Relaxed crystal structures

GeAsH (P3m1), relaxed in HSE06+D3:
{"group": "P3m1", "cell": {"a": 3.741, "c": 4.701}, "sites": [["Ge", "1b", "1/3", "2/3", 0.23], ["H", "1b", "1/3", "2/3", 0.5556], ["As", "1c", "2/3", "1/3", -0.0029]]}

SiSbH (Cmc21), relaxed in HSE06+D3:
{"group": "Cmc2_1", "cell": {"a": 3.996, "b": 11.75, "c": 4.878}, "sites": [["Si", "4a", 0, 0.3259, 0.3095], ["Sb", "4a", 0, 0.1221, 0.5011], ["H", "4a", 0, 0.4098, 0.5397]]}

SiAsH (Pnma), relaxed in HSE06+D3:
{"group": "Pnma", "cell": {"a": 11.227, "b": 3.678, "c": 4.712}, "sites": [["Si", "4c", 0.3293, 0.25, 0.8217], ["As", "4c", 0.137, 0.25, 0.019], ["H", "4c", 0.4264, 0.25, 0.0357]]}

TlOH (Cmc21), relaxed in HSE06+D3:
{"group": "Cmc2_1", "cell": {"a": 3.62, "b": 11.684, "c": 4.803}, "sites": [["O", "4a", 0, 0.3184, 0.41], ["Tl", "4a", 0, 0.1227, 0.5856], ["H", "4a", 0, 0.3726, 0.5606]]}

TlHS (Cmc21), relaxed in vdW-DF-cx:
{"group": "Cmc2_1", "cell": {"a": 4.828, "b": 11.852, "c": 4.453}, "sites": [["S", "4a", 0, 0.3651, 0.44], ["Tl", "4a", 0, 0.1163, 0.5189], ["H", "4a", 0, 0.4535, 0.6396]]}

TlHS (Cmc21), relaxed in HSE06+D3:
{"group": "Cmc2_1", "cell": {"a": 4.792, "b": 11.924, "c": 4.47}, "sites": [["S", "4a", 0, 0.3609, 0.44], ["Tl", "4a", 0, 0.116, 0.5311], ["H", "4a", 0, 0.4459, 0.6395]]}

TlHS (Pnma), relaxed in vdW-DF-cx:
{"group": "Pnma", "cell": {"a": 4.294, "b": 4.889, "c": 11.678}, "sites": [["Tl", "4c", 0.1353, 0.25, 0.1269], ["H", "4c", 0.2084, 0.25, 0.7899], ["S", "4c", 0.3899, 0.25, 0.8868]]}

TlOH (Pnma), relaxed in vdW-DF-cx:
{"group": "Pnma", "cell": {"a": 4.332, "b": 4.491, "c": 9.155}, "sites": [["Tl", "4c", 0.214, 0.25, 0.0964], ["O", "4c", 0.4987, 0.25, 0.8594], ["H", "4c", 0.325, 0.25, 0.7887]]}

TlOH (Pnma), relaxed in HSE06+D3:
{"group": "Pnma", "cell": {"a": 11.695, "b": 3.67, "c": 4.746}, "sites": [["Tl", "4c", 0.1206, 0.25, 0.2539], ["O", "4c", 0.3119, 0.25, 1.0698], ["H", "4c", 0.3653, 0.25, 0.2242]]}

TlOH (P-3m1), relaxed in vdW-DF-cx:
{"group": "P-3m1", "cell": {"a": 3.712, "c": 8.631}, "sites": [["Tl", "2d", "1/3", "2/3", 0.1914], ["O", "2d", "2/3", "1/3", 0.3406], ["H", "2d", "2/3", "1/3", 0.4538]]}

TlHS (Pmc21), relaxed in vdW-DF-cx:
{"group": "Pmc2_1", "cell": {"a": 4.262, "b": 5.144, "c": 5.486}, "sites": [["Tl", "2a", 0, 0.2481, 0], ["H", "2b", 0.5, 0.3656, 0.3824], ["S", "2b", 0.5, 0.2031, 0.5807]]}

TlHS (P21), relaxed in HSE06+D3:
{"group": "P2_1", "cell": {"a": 6.441, "b": 4.294, "c": 9.575, "beta": 104.25}, "sites": [["Tl", "2a", 0.1862, 0, 0.4295], ["Tl", "2a", 0.2823, 0.5273, 0.9554], ["H", "2a", 0.1559, 0.0014, 0.7331], ["H", "2a", 0.4663, 0.3302, 0.2701], ["S", "2a", 0.0018, 0.0382, 0.8048], ["S", "2a", 0.44, 0.556, 0.6838]]}
